Relaxed point defects in Ba3NF3 (P21/m)

Each is one defect in a periodic cell, named by the atoms that it adds and removes. Nearby atoms may have rearranged, and its site needn't be the most stable one. Unless it was free, the lattice is the bulk crystal's, which may come from another functional.

F in place of one N atom (Ba24F25N7, charge +2), relaxed in r2SCAN:
56
Lattice="7.5986 -8.1033 -0.015 -7.5986 -8.1033 0.015 -5.3772 0 -10.3544" pbc="T T T"
Ba 0.326 -9.116 -9.659
Ba -7.271 -13.171 -9.646
Ba -7.278 -9.106 -9.617
Ba -7.277 -5.077 -9.617
F -8.986 -11.173 -9.38
F -1.388 -11.115 -9.396
F -9.01 -7.09 -9.353
F -5.581 -11.146 -9.291
F -1.426 -7.089 -9.309
F -5.582 -3.039 -9.29
F -5.572 -15.196 -9.246
F -5.511 -7.095 -9.227
Ba -1.652 -11.156 -6.824
N -7.43 -9.128 -6.763
Ba -9.264 -7.091 -6.779
N -7.435 -5.052 -6.76
Ba -1.648 -3.02 -6.821
N 0.225 -9.092 -6.666
Ba -1.645 -7.089 -6.722
Ba 2.053 -7.092 -6.663
N 0.222 -5.089 -6.656
Ba -5.529 -11.116 -6.587
Ba -5.55 -7.092 -6.558
Ba -5.53 -3.077 -6.589
F -3.561 -9.111 -6.252
F -3.56 -5.07 -6.257
F -3.584 -13.179 -6.207
F -3.587 -1.004 -6.207
F -1.879 -15.198 -4.065
F -1.783 -11.135 -4.049
F -1.72 -7.088 -3.999
F -1.784 -3.049 -4.044
Ba 0.194 -13.219 -3.867
Ba 0.14 -9.247 -3.889
Ba 0.147 -4.937 -3.884
Ba -7.411 -9.069 -3.847
Ba -3.643 -12.999 -3.568
N -5.52 -11.209 -3.576
N 2.078 -11.073 -3.593
Ba 3.955 -9.284 -3.584
Ba -3.716 -9.056 -3.562
N -5.55 -7.096 -3.588
F 2.08 -7.095 -3.577
Ba -3.727 -5.127 -3.567
F 0.21 -9.04 -1.167
F 0.205 -5.132 -1.159
F 0.109 -13.168 -1.148
F 3.553 -9.049 -1.051
F 3.554 -5.14 -1.052
F 0.115 -1.009 -1.145
F -4.02 -9.118 -0.999
F -4.016 -5.063 -1.001
Ba 1.847 -11.149 -0.778
Ba 1.847 -3.034 -0.775
Ba -5.747 -7.088 -0.743
Ba 1.849 -7.089 -0.573

F in place of one Ba atom (Ba23F25N8, charge -1), relaxed in r2SCAN:
56
Lattice="7.5986 -8.1033 -0.015 -7.5986 -8.1033 0.015 -5.3772 0 -10.3544" pbc="T T T"
Ba -7.244 -13.25 -9.768
Ba -7.174 -9.179 -9.832
Ba 0.346 -9.028 -9.804
Ba -7.172 -5 -9.834
F -1.307 -11.138 -9.452
F -8.901 -11.143 -9.441
F -1.449 -7.085 -9.39
F -5.491 -15.198 -9.293
F -5.529 -11.188 -9.334
F -8.709 -7.084 -9.273
F -5.702 -7.095 -9.26
F -5.537 -2.996 -9.346
Ba -1.656 -11.104 -6.874
N -7.342 -9.284 -6.883
N -7.332 -4.888 -6.878
Ba -1.649 -3.072 -6.875
N 0.211 -9.132 -6.833
Ba -7.399 -7.088 -6.841
Ba -1.685 -7.086 -6.823
N 0.215 -5.046 -6.84
Ba 2.23 -7.09 -6.655
Ba -5.484 -11.182 -6.597
Ba -5.488 -2.989 -6.625
F -3.476 -9.217 -6.416
F -3.473 -4.946 -6.405
F -3.611 -13.034 -6.287
F -3.617 -1.16 -6.275
F -1.557 -15.178 -4.822
F -1.781 -11.103 -4.132
F -1.783 -7.087 -4.1
F -1.786 -3.083 -4.131
Ba 0.246 -9.111 -3.957
Ba 0.255 -5.053 -3.961
Ba -3.809 -9.079 -3.777
Ba -3.801 -5.109 -3.773
Ba 0.151 -13.212 -3.738
Ba -7.473 -9.041 -3.706
N 2.143 -7.09 -3.665
Ba -3.515 -13.363 -3.614
N 2.014 -11.2 -3.613
N -5.6 -11.067 -3.608
Ba 4.051 -8.98 -3.619
N -5.659 -7.089 -3.376
F 5.447 -7.141 -2.028
F 0.202 -9.11 -1.219
F 0.206 -5.063 -1.221
F 0.241 -13.156 -1.104
F 3.546 -9.173 -1.052
F -3.858 -9.103 -1.142
F -3.855 -5.078 -1.14
F 3.574 -5.02 -1.069
F 0.256 -1.023 -1.093
Ba 1.931 -11.17 -0.893
Ba 1.93 -7.091 -0.866
Ba 1.943 -3.017 -0.906
Ba -5.617 -7.086 -0.736

F in place of one Ba atom (Ba23F25N8, charge -3), relaxed in r2SCAN:
56
Lattice="7.5986 -8.1033 -0.015 -7.5986 -8.1033 0.015 -5.3772 0 -10.3544" pbc="T T T"
Ba -7.195 -13.082 -9.616
Ba 0.487 -9.214 -9.604
Ba -7.396 -9.083 -9.6
Ba -7.275 -5.013 -9.548
F -5.556 -15.163 -9.434
F -1.035 -7.14 -9.44
F -9.076 -11.14 -9.285
F -5.484 -10.934 -9.291
F -1.477 -11.145 -9.173
F -9.06 -7.051 -9.246
F -5.834 -7.091 -9.089
F -5.377 -3.153 -9.123
Ba -1.566 -7.08 -6.914
N 0.157 -4.965 -6.878
N 0.222 -9.123 -6.835
Ba 2.127 -7.08 -6.691
Ba -1.664 -3.013 -6.748
Ba -1.582 -11.066 -6.641
N -7.432 -9.1 -6.598
Ba -9.209 -7.06 -6.648
N -7.416 -5.062 -6.6
Ba -5.545 -11.105 -6.499
F -3.527 -13.096 -6.422
Ba -5.525 -7.07 -6.438
Ba -5.514 -2.994 -6.395
F -3.536 -9.071 -6.191
F -3.53 -5.09 -6.228
F -3.546 -0.983 -6.199
F -1.794 -7.073 -4.236
N 2.081 -6.903 -4.17
F -1.828 -2.922 -4.118
F -1.759 -11.118 -4.029
F -1.762 -15.236 -3.949
Ba 0.219 -5.115 -3.874
Ba -3.719 -13.185 -3.657
Ba 0.228 -13.099 -3.738
N 2.094 -11.194 -3.681
Ba -7.388 -9.164 -3.73
N -5.532 -11.167 -3.631
Ba 0.284 -8.918 -3.641
N -5.51 -7.041 -3.473
Ba -3.624 -4.96 -3.484
Ba -3.61 -9.113 -3.412
Ba 3.774 -8.978 -3.416
F -1.493 -9.031 -1.752
F 1.841 -8.752 -1.528
F 4.569 -10.178 -1.286
F -0.324 -4.73 -1.297
F -3.592 -12.874 -1.142
F 0.288 -13.018 -1.033
F 0.301 -1.109 -1.037
F -4.249 -9.199 -0.854
F -3.964 -5.093 -0.916
Ba -5.723 -7.076 -0.758
Ba 1.863 -3.286 -0.8
Ba 2.052 -11.046 -0.696

F in place of one Ba atom (Ba23F25N8, charge -2, atomic moments summing to 0.7 μB), loosely relaxed in r2SCAN:
56
Lattice="7.5986 -8.1033 -0.015 -7.5986 -8.1033 0.015 -5.3772 0 -10.3544" pbc="T T T"
Ba -7.258 -13.303 -9.916
Ba 0.339 -8.983 -9.928
Ba -7.099 -9.15 -9.696
Ba -7.101 -5.027 -9.678
F -5.548 -7.092 -9.591
F -8.877 -11.182 -9.467
F -1.281 -11.095 -9.476
F -8.794 -7.091 -9.472
F -5.496 -2.911 -9.351
F -5.486 -15.196 -9.3
F -5.497 -11.267 -9.346
F -1.497 -7.09 -9.34
Ba -1.607 -11.078 -6.894
N -7.442 -9.31 -6.888
Ba -8.828 -7.067 -6.899
N -7.449 -4.865 -6.89
Ba -1.6 -3.099 -6.899
Ba -1.733 -7.092 -6.81
N 0.204 -9.087 -6.713
N 0.207 -5.09 -6.719
Ba -5.489 -11.138 -6.631
Ba 2.107 -7.1 -6.638
Ba -5.499 -3.06 -6.642
F -3.508 -13.189 -6.344
F -3.476 -9.223 -6.346
F -3.451 -4.939 -6.323
F -3.506 -1.011 -6.342
F -1.696 -15.196 -4.381
F -1.697 -11.183 -4.11
F -1.693 -7.091 -4.074
F -1.691 -3.002 -4.122
Ba 0.344 -13.256 -3.973
Ba 0.273 -9.142 -3.934
Ba -7.263 -9.015 -3.935
Ba 0.276 -5.041 -3.93
N 2.131 -11.187 -3.682
N -5.473 -11.095 -3.675
Ba -3.67 -9.075 -3.704
N 2.163 -7.095 -3.688
Ba -3.67 -5.109 -3.684
Ba -3.541 -13.273 -3.584
Ba 4.053 -9.028 -3.604
N -5.454 -7.093 -3.313
F 5.386 -7.09 -1.503
F 0.2 -13.143 -1.258
F 0.247 -9.203 -1.206
F 0.246 -4.971 -1.205
F 0.212 -1.023 -1.248
F 3.505 -9.207 -1.08
F -3.797 -9.135 -1.084
F -3.808 -5.049 -1.07
F 3.5 -4.98 -1.076
Ba 1.943 -11.224 -0.916
Ba 1.939 -7.092 -0.892
Ba 1.945 -2.956 -0.919
Ba -5.626 -7.087 -0.802

N in place of one F atom (Ba24F23N9, charge -2), loosely relaxed in r2SCAN:
56
Lattice="7.5986 -8.1033 -0.015 -7.5986 -8.1033 0.015 -5.3772 0 -10.3544" pbc="T T T"
Ba 0.467 -9.049 -9.657
Ba -7.133 -13.236 -9.646
Ba -7.307 -9.161 -9.593
Ba -7.306 -5.023 -9.595
F -8.987 -7.091 -9.357
F -1.49 -11.152 -9.339
F -9.095 -11.129 -9.322
F -5.657 -7.094 -9.331
F -1.455 -7.087 -9.338
N -5.587 -15.194 -9.205
F -5.5 -11.112 -9.244
F -5.495 -3.078 -9.244
Ba -1.647 -11.104 -6.773
N -7.422 -9.148 -6.831
Ba -9.227 -7.088 -6.799
Ba -1.526 -7.088 -6.775
N -7.422 -5.038 -6.833
Ba -1.648 -3.073 -6.773
Ba 2.155 -7.095 -6.686
N 0.182 -9.183 -6.579
Ba -5.496 -7.094 -6.603
N 0.183 -4.998 -6.575
Ba -5.523 -11.187 -6.548
Ba -5.52 -3.001 -6.548
F -3.538 -9.079 -6.295
F -3.54 -5.107 -6.293
F -3.514 -13.163 -6.197
F -3.515 -1.022 -6.198
F -1.782 -15.195 -4.09
F -1.797 -11.12 -4.043
F -1.775 -7.092 -4.044
F -1.799 -3.068 -4.038
Ba 0.206 -13.172 -3.919
Ba -7.392 -9.112 -3.907
N -5.566 -7.096 -3.894
Ba 0.21 -9.101 -3.837
Ba 0.211 -5.082 -3.838
N 2.1 -11.162 -3.614
N -5.497 -11.125 -3.596
Ba -3.733 -9.088 -3.57
Ba 3.892 -9.11 -3.553
Ba -3.735 -5.104 -3.57
Ba -3.707 -13.185 -3.535
N 2.083 -7.093 -3.386
F 0.116 -13.049 -1.273
F 0.119 -1.128 -1.271
F 0.122 -9.145 -1.1
F 0.122 -5.036 -1.1
F -4.041 -9.105 -0.999
F 3.616 -9.127 -0.999
F -4.047 -5.08 -0.999
F 3.616 -5.058 -0.998
Ba 1.871 -11.138 -0.784
Ba 1.859 -7.091 -0.753
Ba 1.871 -3.045 -0.788
Ba -5.913 -7.091 -0.565

N in place of one F atom (Ba24F23N9, charge -1, atomic moments summing to 0.7 μB), loosely relaxed in r2SCAN:
56
Lattice="7.5986 -8.1033 -0.015 -7.5986 -8.1033 0.015 -5.3772 0 -10.3544" pbc="T T T"
Ba -7.193 -13.198 -9.57
Ba -7.272 -9.133 -9.597
Ba 0.407 -9.089 -9.587
Ba -7.272 -5.051 -9.6
F -9.032 -11.131 -9.355
F -1.426 -11.149 -9.37
F -8.968 -7.091 -9.359
F -5.521 -11.126 -9.252
F -5.571 -7.093 -9.314
F -1.419 -7.091 -9.346
F -5.519 -3.061 -9.25
N -5.373 -15.199 -9.06
Ba -1.668 -11.135 -6.795
N -7.432 -9.134 -6.831
Ba -9.277 -7.088 -6.801
Ba -1.615 -7.089 -6.78
N -7.431 -5.049 -6.833
Ba -1.669 -3.042 -6.796
N 0.154 -9.168 -6.676
N 0.156 -5.012 -6.673
Ba -5.525 -7.094 -6.576
Ba 2.098 -7.095 -6.578
Ba -5.54 -11.156 -6.549
Ba -5.539 -3.03 -6.545
F -3.561 -9.101 -6.296
F -3.563 -5.084 -6.296
F -3.546 -13.154 -6.196
F -3.547 -1.029 -6.198
F -1.781 -15.196 -4.086
F -1.796 -11.132 -4.063
F -1.774 -7.092 -4.056
F -1.796 -3.054 -4.061
Ba 0.194 -13.182 -3.898
Ba -7.403 -9.102 -3.883
Ba 0.186 -9.13 -3.857
Ba 0.186 -5.053 -3.855
N -5.556 -7.094 -3.82
N 2.076 -11.161 -3.587
N -5.521 -11.13 -3.574
Ba -3.726 -9.09 -3.58
Ba 3.904 -9.137 -3.559
Ba -3.726 -5.1 -3.582
Ba -3.694 -13.157 -3.543
N 2.077 -7.093 -3.531
F 0.116 -13.162 -1.204
F 0.121 -1.018 -1.204
F 0.144 -9.135 -1.126
F 0.144 -5.045 -1.125
F -4.035 -9.085 -1.001
F 3.611 -9.125 -1.001
F -4.035 -5.098 -1.002
F 3.612 -5.061 -1
Ba 1.864 -11.151 -0.786
Ba 1.871 -7.091 -0.803
Ba 1.864 -3.032 -0.791
Ba -5.793 -7.091 -0.581

N in place of one Ba atom (Ba23F24N9, charge +1), loosely relaxed in r2SCAN:
56
Lattice="7.5986 -8.1033 -0.015 -7.5986 -8.1033 0.015 -5.3772 0 -10.3544" pbc="T T T"
Ba 0.329 -9.149 -9.658
Ba -7.304 -8.974 -9.657
Ba -7.301 -5.196 -9.673
Ba -7.276 -13.14 -9.64
F -9.005 -7.082 -9.538
F -1.398 -7.089 -9.375
F -1.333 -11.251 -9.348
F -8.934 -11.026 -9.328
F -5.397 -7.086 -9.284
F -5.586 -15.199 -9.245
F -5.638 -11.03 -9.197
F -5.63 -3.158 -9.203
Ba -1.753 -11.19 -6.823
N 0.131 -9.262 -6.83
N -7.526 -8.186 -6.77
Ba -1.45 -7.096 -6.778
N 0.117 -4.921 -6.824
Ba -1.767 -3.003 -6.823
N -7.498 -5.836 -6.739
Ba -5.102 -7.088 -6.589
Ba 2.322 -7.122 -6.567
Ba -5.66 -11.145 -6.447
F -3.539 -9.27 -6.377
F -3.53 -4.922 -6.37
Ba -5.699 -3.106 -6.435
F -3.793 -12.943 -6.274
F -3.824 -1.301 -6.252
N -7.843 -7.018 -6.213
F -1.783 -11.208 -4.18
F -1.776 -2.968 -4.181
F -1.838 -7.094 -4.129
Ba 0.148 -9.124 -3.86
Ba -7.523 -8.881 -3.852
Ba 0.151 -5.063 -3.863
Ba 0.076 -13.389 -3.83
N -5.46 -7.093 -3.781
N 2.066 -7.096 -3.754
N 1.937 -11.202 -3.65
N -5.662 -11.082 -3.655
Ba -3.718 -13.196 -3.596
Ba -3.737 -9.163 -3.582
Ba 3.88 -9.125 -3.596
Ba -3.741 -5.037 -3.577
F -1.891 -15.207 -3.046
F 0.075 -9.063 -1.151
F 0.078 -5.108 -1.159
F 0.159 -13.183 -1.119
F 0.156 -0.992 -1.144
F 3.527 -9.175 -1.007
F -4.034 -9.148 -1.034
F -4.045 -5.033 -1.034
F 3.533 -5.004 -1.017
Ba 1.786 -11.15 -0.804
Ba 1.905 -7.088 -0.798
Ba 1.786 -3.028 -0.822
Ba -5.744 -7.092 -0.682

N in place of one Ba atom (Ba23F24N9, charge +3), loosely relaxed in r2SCAN:
56
Lattice="7.5986 -8.1033 -0.015 -7.5986 -8.1033 0.015 -5.3772 0 -10.3544" pbc="T T T"
Ba -7.295 -9.078 -9.891
Ba -7.3 -5.11 -9.88
Ba -7.264 -13.151 -9.583
Ba 0.335 -9.134 -9.597
F -8.854 -7.094 -9.456
F -1.353 -11.254 -9.349
F -8.949 -11.021 -9.332
F -1.397 -7.086 -9.323
F -5.578 -15.198 -9.16
F -5.628 -11.004 -9.187
F -5.668 -7.104 -9.226
F -5.629 -3.19 -9.18
Ba -1.791 -11.072 -6.816
N 0.135 -9.285 -6.805
N -7.956 -8.267 -6.752
N -8.013 -7.081 -6.769
N -7.942 -5.892 -6.782
N 0.135 -4.894 -6.798
Ba -1.793 -3.102 -6.819
Ba -1.423 -7.087 -6.735
Ba -5.148 -7.086 -6.555
Ba -5.572 -11.244 -6.456
Ba 2.373 -7.094 -6.505
F -3.551 -9.141 -6.405
F -3.548 -5.036 -6.402
Ba -5.578 -2.941 -6.443
F -3.709 -12.991 -6.235
F -3.719 -1.205 -6.225
F -1.776 -11.191 -4.177
F -1.776 -2.988 -4.182
N -5.546 -7.092 -4.054
F -1.82 -7.093 -4.076
Ba 0.187 -9.107 -3.843
Ba 0.185 -5.069 -3.835
Ba 0.141 -13.25 -3.656
N 1.952 -11.239 -3.677
N -5.646 -11.05 -3.668
N 2.09 -7.091 -3.724
Ba -3.736 -9.144 -3.615
Ba 3.922 -9.085 -3.558
Ba -7.456 -9.024 -3.644
Ba -3.737 -5.039 -3.613
F -1.807 -15.194 -3.507
Ba -3.68 -13.201 -3.546
F 0.144 -9.081 -1.161
F 0.135 -5.096 -1.157
F -4.07 -9.096 -1.067
F -4.075 -5.093 -1.063
F 0.23 -13.207 -1.035
F 3.561 -9.149 -0.976
F 3.565 -5.028 -0.98
F 0.231 -0.969 -1.037
Ba 1.842 -3.053 -0.752
Ba 1.843 -11.13 -0.741
Ba 1.902 -7.085 -0.728
Ba -5.71 -7.092 -0.422

N in place of one Ba atom (Ba23F24N9, charge -1, atomic moments summing to 1.1 μB), relaxed in r2SCAN:
56
Lattice="7.5986 -8.1033 -0.015 -7.5986 -8.1033 0.015 -5.3772 0 -10.3544" pbc="T T T"
Ba -7.283 -5.088 -9.94
Ba -7.268 -13.208 -9.551
Ba 0.337 -9.148 -9.612
F -8.861 -7.08 -9.582
Ba -7.29 -9.122 -9.52
F -1.408 -11.176 -9.402
F -9.005 -11.176 -9.334
F -5.536 -11.163 -9.261
F -5.553 -7.077 -9.27
F -1.424 -7.132 -9.347
F -5.567 -3.089 -9.286
F -5.547 -15.271 -9.236
N -7.432 -5.014 -7.335
Ba -1.766 -11.101 -6.812
N 0.139 -9.242 -6.807
Ba -1.634 -7.058 -6.768
N 0.215 -5.151 -6.814
Ba -1.652 -2.901 -6.782
N -7.259 -9.384 -6.737
Ba -5.501 -11.237 -6.571
Ba 2.229 -7.11 -6.584
Ba -5.808 -7.226 -6.542
Ba -5.588 -3.046 -6.523
F -3.69 -5.19 -6.388
F -3.62 -9.086 -6.348
F -3.588 -13.18 -6.22
F -3.725 -1.207 -6.227
N -7.58 -5.064 -6.1
F -1.843 -11.115 -4.082
F -1.831 -3.112 -4.065
F -1.824 -7.084 -4.049
Ba 0.163 -9.132 -3.858
Ba 0.206 -5.077 -3.923
Ba -7.499 -9.101 -3.84
Ba -3.844 -5.102 -3.705
Ba -3.689 -13.237 -3.591
Ba -3.783 -9.151 -3.601
Ba 3.892 -9.124 -3.59
N -5.626 -7.135 -3.559
N 2.061 -7.135 -3.608
Ba 0.065 -13.229 -3.506
N -5.557 -11.178 -3.507
N 1.983 -11.152 -3.51
F -1.799 -15.262 -3.191
F 0.163 -5.117 -1.232
F 0.102 -9.11 -1.126
F -4.047 -5.051 -1.132
F 0.17 -1.071 -1.112
F -3.966 -9.205 -1.027
F 3.612 -9.129 -1.008
F 3.624 -5.113 -1.01
F 0.251 -13.209 -0.896
Ba 1.864 -11.121 -0.773
Ba 1.874 -7.116 -0.802
Ba 1.882 -3.089 -0.815
Ba -5.684 -7.17 -0.695

N in place of one Ba atom (Ba23F24N9, charge -3), loosely relaxed in r2SCAN:
56
Lattice="7.5986 -8.1033 -0.015 -7.5986 -8.1033 0.015 -5.3772 0 -10.3544" pbc="T T T"
Ba -7.162 -13.078 -9.563
Ba 0.426 -9.204 -9.582
Ba -7.352 -9.176 -9.506
Ba -7.34 -5.013 -9.51
F -5.579 -15.199 -9.404
F -1.108 -7.084 -9.381
F -9.138 -11.148 -9.18
F -1.537 -11.132 -9.211
F -9.026 -7.09 -9.245
F -5.426 -11.016 -9.081
F -5.86 -7.102 -9.093
F -5.423 -3.165 -9.087
N 0.153 -9.175 -6.845
Ba -1.583 -7.086 -6.844
N 0.155 -5.006 -6.841
Ba -1.678 -11.097 -6.662
Ba 2.083 -7.094 -6.695
N -7.459 -9.125 -6.56
Ba -9.257 -7.089 -6.635
N -7.457 -5.057 -6.567
Ba -1.675 -3.079 -6.645
F -3.561 -13.137 -6.386
Ba -5.579 -11.181 -6.392
Ba -5.572 -7.096 -6.422
Ba -5.579 -3.007 -6.401
F -3.566 -1.043 -6.403
F -3.577 -9.068 -6.156
F -3.581 -5.117 -6.167
N 2.068 -7.096 -4.242
F -1.87 -7.094 -4.075
F -1.825 -11.145 -4.01
F -1.819 -3.049 -3.989
F -1.731 -15.192 -3.941
Ba 0.165 -13.104 -3.7
Ba -7.438 -9.179 -3.682
Ba 0.205 -8.995 -3.744
Ba 0.209 -5.189 -3.743
Ba -3.769 -13.263 -3.591
N 2.035 -11.121 -3.572
Ba 3.832 -9.029 -3.613
N -5.564 -11.165 -3.548
Ba -3.709 -9.186 -3.43
N -5.539 -7.096 -3.444
Ba -3.715 -5.008 -3.437
N 2.011 -7.097 -2.877
F -0.503 -9.636 -1.269
F -3.385 -12.587 -1.173
F 4.185 -9.682 -1.188
F -0.446 -4.592 -1.25
F 0.339 -13.033 -0.985
F 0.33 -1.135 -0.984
F -4.089 -9.196 -0.872
F -4.079 -4.989 -0.879
Ba 1.865 -10.844 -0.762
Ba 1.875 -3.333 -0.756
Ba -5.711 -7.088 -0.702

N in place of one Ba atom (Ba23F24N9, charge +2, atomic moments summing to 0.6 μB), loosely relaxed in r2SCAN:
56
Lattice="7.5986 -8.1033 -0.015 -7.5986 -8.1033 0.015 -5.3772 0 -10.3544" pbc="T T T"
Ba -7.3 -9.038 -9.76
Ba -7.292 -5.13 -9.766
Ba -7.277 -13.149 -9.594
Ba 0.329 -9.139 -9.607
F -8.917 -7.078 -9.517
F -1.357 -11.243 -9.351
F -8.956 -11.034 -9.332
F -5.526 -7.091 -9.293
F -1.401 -7.088 -9.348
F -5.565 -15.198 -9.202
F -5.624 -11.035 -9.201
F -5.611 -3.145 -9.213
Ba -1.752 -11.149 -6.82
N 0.126 -9.268 -6.808
N -7.722 -8.187 -6.779
Ba -1.459 -7.094 -6.758
N -7.673 -5.798 -6.775
N 0.121 -4.918 -6.807
Ba -1.76 -3.05 -6.819
Ba -5.181 -7.089 -6.564
Ba -5.611 -11.212 -6.465
Ba 2.339 -7.129 -6.541
N -8.016 -6.991 -6.498
Ba -5.655 -3.039 -6.456
F -3.538 -9.203 -6.399
F -3.531 -4.985 -6.392
F -3.765 -12.981 -6.242
F -3.794 -1.278 -6.222
F -1.788 -11.194 -4.174
F -1.784 -2.986 -4.176
F -1.816 -7.1 -4.098
N -5.494 -7.086 -3.962
Ba 0.182 -9.12 -3.836
N 2.091 -7.095 -3.75
Ba 0.174 -5.067 -3.847
Ba 0.127 -13.304 -3.732
N 1.93 -11.247 -3.677
N -5.665 -11.056 -3.679
Ba -7.458 -8.976 -3.748
Ba -3.681 -13.221 -3.555
Ba -3.742 -9.151 -3.598
Ba 3.902 -9.107 -3.556
Ba -3.73 -5.048 -3.59
F -1.854 -15.214 -3.235
F 0.099 -9.087 -1.15
F 0.104 -5.088 -1.16
F 0.198 -13.2 -1.076
F 0.195 -0.975 -1.103
F 3.538 -9.16 -0.983
F -4.042 -9.117 -1.044
F -4.051 -5.06 -1.041
F 3.541 -5.02 -0.995
Ba 1.819 -11.139 -0.774
Ba 1.896 -7.089 -0.762
Ba 1.819 -3.035 -0.797
Ba -5.723 -7.094 -0.532

N in place of one Ba atom (Ba23F24N9, charge -2, atomic moments summing to 0.6 μB), loosely relaxed in r2SCAN:
56
Lattice="7.5986 -8.1033 -0.015 -7.5986 -8.1033 0.015 -5.3772 0 -10.3544" pbc="T T T"
Ba -7.284 -5.08 -9.851
Ba 0.325 -9.162 -9.586
F -8.879 -7.093 -9.608
Ba -7.278 -13.211 -9.534
Ba -7.302 -9.121 -9.518
F -1.45 -11.141 -9.415
F -1.431 -7.131 -9.355
F -9.022 -11.178 -9.336
F -5.568 -11.163 -9.273
F -5.529 -7.124 -9.319
F -5.515 -3.053 -9.306
F -5.569 -15.272 -9.242
N -7.369 -5.005 -7.329
Ba -1.67 -11.249 -6.778
N 0.184 -9.192 -6.79
Ba -1.652 -7.112 -6.779
N 0.201 -5.154 -6.809
Ba -1.644 -2.927 -6.779
N -7.287 -9.382 -6.742
Ba -5.49 -11.192 -6.594
Ba -5.858 -7.136 -6.594
Ba 2.194 -7.123 -6.6
Ba -5.581 -3.058 -6.569
F -3.584 -9.126 -6.354
F -3.673 -5.212 -6.373
F -3.621 -13.174 -6.228
F -3.719 -1.213 -6.224
N -7.477 -5.03 -6.04
F -1.824 -7.086 -4.052
F -1.831 -3.103 -4.058
F -1.863 -11.112 -3.978
Ba 0.174 -9.164 -3.855
Ba -7.48 -9.057 -3.861
Ba 0.188 -5.071 -3.923
Ba -3.86 -5.109 -3.691
Ba -3.698 -13.234 -3.593
Ba -3.789 -9.145 -3.631
Ba 3.882 -9.137 -3.581
N 2.047 -7.123 -3.604
Ba 0.057 -13.203 -3.54
N -5.566 -11.187 -3.53
N 2.017 -11.129 -3.47
N -5.599 -7.152 -3.445
F -1.813 -15.253 -3.247
F 0.148 -5.102 -1.22
F 0.087 -9.117 -1.134
F -4.028 -5.043 -1.115
F 0.138 -1.073 -1.13
F -3.945 -9.225 -1.048
F 3.615 -9.112 -1.007
F 3.607 -5.11 -1.012
F 0.23 -13.206 -0.889
Ba 1.861 -11.119 -0.775
Ba 1.857 -7.123 -0.827
Ba 1.875 -3.072 -0.848
Ba -5.686 -7.173 -0.724

Ba in place of one F atom (Ba25F23N8, charge +1), loosely relaxed in r2SCAN:
56
Lattice="7.5986 -8.1033 -0.015 -7.5986 -8.1033 0.015 -5.3772 0 -10.3544" pbc="T T T"
Ba 0.204 -9.128 -9.656
Ba -7.255 -13.132 -9.583
Ba -7.267 -9.105 -9.564
Ba -7.288 -5.034 -9.587
F -1.477 -11.144 -9.352
F -9.097 -7.184 -9.351
F -1.426 -7.059 -9.381
F -9.102 -11.032 -9.296
F -5.58 -11.101 -9.237
F -5.591 -7.066 -9.244
F -5.494 -2.973 -9.245
Ba -3.708 -1.045 -8.818
N 0.284 -9.092 -6.991
Ba -1.657 -11.065 -6.793
Ba -1.661 -7.101 -6.828
N -7.471 -5.019 -6.791
N -7.438 -9.092 -6.729
Ba -9.261 -6.932 -6.745
N 0.149 -5.055 -6.743
Ba -1.593 -3.107 -6.701
Ba -5.546 -7.084 -6.55
Ba -5.513 -11.141 -6.537
Ba 1.978 -6.987 -6.401
Ba -5.604 -3.107 -6.446
F -3.585 -9.092 -6.261
F -3.559 -5.084 -6.326
F -3.611 -0.987 -6.262
F -3.525 -13.069 -6.146
F -1.817 -15.218 -4.066
F -1.809 -11.055 -4.085
F -1.813 -7.132 -4.126
F -1.793 -2.986 -3.999
Ba -7.454 -9.087 -3.877
Ba 0.132 -13.123 -3.848
Ba 0.125 -5.089 -3.823
Ba 0.166 -9.111 -3.723
N -5.561 -7.024 -3.656
Ba -3.71 -5.008 -3.657
N -5.569 -11.158 -3.6
N 2 -11.131 -3.638
Ba -3.74 -9.107 -3.56
Ba -3.676 -13.209 -3.549
Ba 3.859 -9.113 -3.545
N 2.026 -7.061 -3.52
F 0.029 -13.091 -1.193
F 0.141 -9.114 -1.087
F 0.023 -5.096 -1.145
F -3.886 -4.967 -1.072
F 3.468 -9.127 -0.99
Ba -5.652 -6.899 -1.021
F 3.671 -5.09 -1.001
Ba 1.858 -3.206 -1.039
F -4.184 -9.136 -0.946
F 0.356 -0.975 -0.867
Ba 1.816 -11.157 -0.716
Ba 1.833 -7.076 -0.727

Ba in place of one F atom (Ba25F23N8, charge +3), relaxed in r2SCAN:
56
Lattice="7.5986 -8.1033 -0.015 -7.5986 -8.1033 0.015 -5.3772 0 -10.3544" pbc="T T T"
Ba -7.246 -9.124 -9.668
Ba -7.245 -5.057 -9.671
F -5.812 -15.197 -9.464
F -1.171 -7.09 -9.515
F -8.914 -7.09 -9.412
Ba -7.259 -12.941 -9.282
F -1.519 -11.183 -9.327
F -9.118 -11.1 -9.312
Ba 0.34 -9.342 -9.296
F -5.573 -7.09 -9.304
F -5.417 -11.085 -9.236
F -5.419 -3.1 -9.238
Ba -9.231 -7.087 -6.901
Ba -1.67 -7.087 -6.871
N -7.419 -9.12 -6.767
N -7.415 -5.057 -6.763
Ba -1.7 -11.201 -6.742
N 0.188 -9.151 -6.727
N 0.192 -5.03 -6.729
Ba -1.698 -2.974 -6.741
Ba -5.516 -11.053 -6.566
Ba -5.555 -7.094 -6.628
Ba 2.065 -7.091 -6.567
Ba -5.515 -3.134 -6.57
F -3.576 -13.223 -6.344
F -3.554 -9.062 -6.257
F -3.556 -5.117 -6.253
F -3.572 -0.956 -6.347
F -1.791 -7.089 -4.151
F -1.79 -11.136 -4.039
F -1.785 -3.044 -4.036
Ba 0.275 -13.065 -3.915
Ba -7.323 -9.22 -3.897
Ba 0.129 -9.087 -3.879
Ba 0.13 -5.094 -3.88
Ba -3.848 -12.96 -3.7
Ba 3.749 -9.329 -3.719
N 2.034 -11.184 -3.628
N -5.561 -11.102 -3.611
Ba -3.681 -9.041 -3.565
N 2.135 -7.091 -3.564
Ba -3.682 -5.147 -3.562
N -5.58 -7.092 -3.456
Ba 5.679 -7.091 -1.437
F -0.084 -13.289 -1.212
F 0.181 -9.131 -1.164
F 0.18 -5.047 -1.164
F -0.085 -0.889 -1.212
F 3.841 -9.039 -1.114
F 3.839 -5.147 -1.111
F -4.006 -9.133 -1.01
F -4.01 -5.048 -1.008
Ba 1.834 -7.09 -0.859
Ba 1.866 -11.148 -0.76
Ba -5.679 -7.091 -0.776
Ba 1.868 -3.033 -0.763
